Relaxed structures: Al0.875Ga0.125P/Al0.9375Ga0.0625As on AlAs0.625P0.375(001)

Each layer is strained to the substrate's lattice, and an alloy is one quasirandom cell.

Bulk Al0.875Ga0.125P, strained in its (001) plane (Al0.875Ga0.125P), relaxed in r2SCAN+rVV10:
{"group": "C2", "cell": {"a": 11.18, "b": 11.18, "c": 10.654, "beta": 90.0}, "sites": [["Al", "4c", 0.1249, 0.3751, 0.6249], ["Al", "4c", 0.1249, 0.8749, 0.125], ["Al", "4c", 0.1249, 0.6251, 0.875], ["Al", "4c", 0.1251, 0.1249, 0.875], ["Al", "4c", 0.1251, 0.1251, 0.375], ["Al", "4c", 0.1251, 0.3751, 0.1251], ["Al", "4c", 0.1252, 0.8749, 0.6251], ["Ga", "4c", 0.1249, 0.6249, 0.3751], ["P", "2a", 0, 0.2501, 0], ["P", "2a", 0, 0.75, 0], ["P", "2b", 0, 0.25, 0.5], ["P", "2b", 0, 0.7501, 0.5], ["P", "4c", 0, 0.5, 0.7502], ["P", "4c", 0.0001, 0.9999, 0.2501], ["P", "4c", 0.2499, 0.4999, 0.9999], ["P", "4c", 0.25, 0.25, 0.25], ["P", "4c", 0.25, 0.7501, 0.2499], ["P", "4c", 0.25, 0, 0.4998]]}

A superlattice of the two layers (44 Al, 24 As, 4 Ga and 24 P atoms), relaxed in r2SCAN:
96
Lattice="7.9055 0 0 0 7.9055 0 0 0 33.1964" pbc="T T T"
Al 0 0 0.659
Al 3.953 0 0.663
Al 0 3.952 0.659
Ga 3.953 3.953 0.658
P 1.976 0 1.995
P 5.93 0 1.994
P 1.976 3.952 1.996
P 5.93 3.953 1.995
Al 1.978 1.977 3.329
Al 5.928 1.977 3.328
Al 1.978 5.929 3.327
Al 5.928 5.929 3.327
P 3.954 1.976 4.661
P 7.904 1.977 4.66
P 0 5.928 4.658
P 3.953 5.929 4.659
Al 0 3.954 5.992
Al 3.953 3.954 5.992
Al 0 7.904 5.992
Al 3.953 7.904 5.992
P 1.977 0 7.325
P 5.928 0.001 7.322
P 1.976 3.952 7.324
P 5.929 3.952 7.321
Al 1.976 1.978 8.657
Al 5.929 1.978 8.658
Al 1.975 5.927 8.655
Ga 5.929 5.928 8.656
P 0 1.976 9.989
P 3.953 1.976 9.986
P 0 5.929 9.991
P 3.952 5.93 9.988
Al 3.955 0.001 11.323
Al 7.904 0 11.321
Ga 3.954 3.953 11.32
Al 7.904 3.953 11.32
P 5.929 0 12.655
P 1.976 3.954 12.655
P 5.929 3.953 12.657
P 1.977 7.904 12.653
Al 1.978 1.976 13.984
Al 5.927 1.976 13.985
Al 1.978 5.929 13.986
Al 5.928 5.929 13.986
P 0 1.978 15.319
P 3.952 1.976 15.321
P 0 5.928 15.319
P 3.953 5.929 15.322
Al 0 0 16.655
Al 3.953 0 16.656
Al 0 3.952 16.656
Al 3.953 3.952 16.656
As 1.976 0 18.088
As 5.929 0 18.088
As 1.976 3.952 18.089
As 5.929 3.953 18.089
Al 1.976 1.976 19.521
Al 5.929 1.976 19.521
Al 1.976 5.929 19.52
Al 5.929 5.929 19.52
As 3.954 1.976 20.956
As 7.904 1.976 20.956
As 0 5.929 20.954
As 3.953 5.929 20.954
Al 0.001 3.954 22.389
Al 3.952 3.954 22.389
Al 0.001 7.904 22.389
Al 3.952 7.904 22.389
As 1.976 0 23.822
As 5.929 0.004 23.822
As 5.929 3.948 23.822
As 1.976 3.952 23.823
Al 1.976 1.976 25.257
Al 5.929 1.976 25.26
Al 1.976 5.929 25.253
Ga 5.929 5.929 25.256
As 0 1.976 26.691
As 3.952 1.976 26.691
As 0.004 5.929 26.692
As 3.949 5.929 26.691
Al 3.954 0 28.124
Al 7.904 0 28.125
Al 3.954 3.952 28.124
Al 7.904 3.952 28.124
As 5.928 0 29.56
As 1.976 3.954 29.556
As 5.929 3.953 29.558
As 1.978 7.904 29.558
Al 1.975 1.978 30.991
Al 5.93 1.978 30.993
Al 1.975 5.928 30.993
Al 5.93 5.927 30.993
As 0 1.977 32.424
As 3.952 1.972 32.422
As 0 5.929 32.425
As 3.953 5.933 32.422
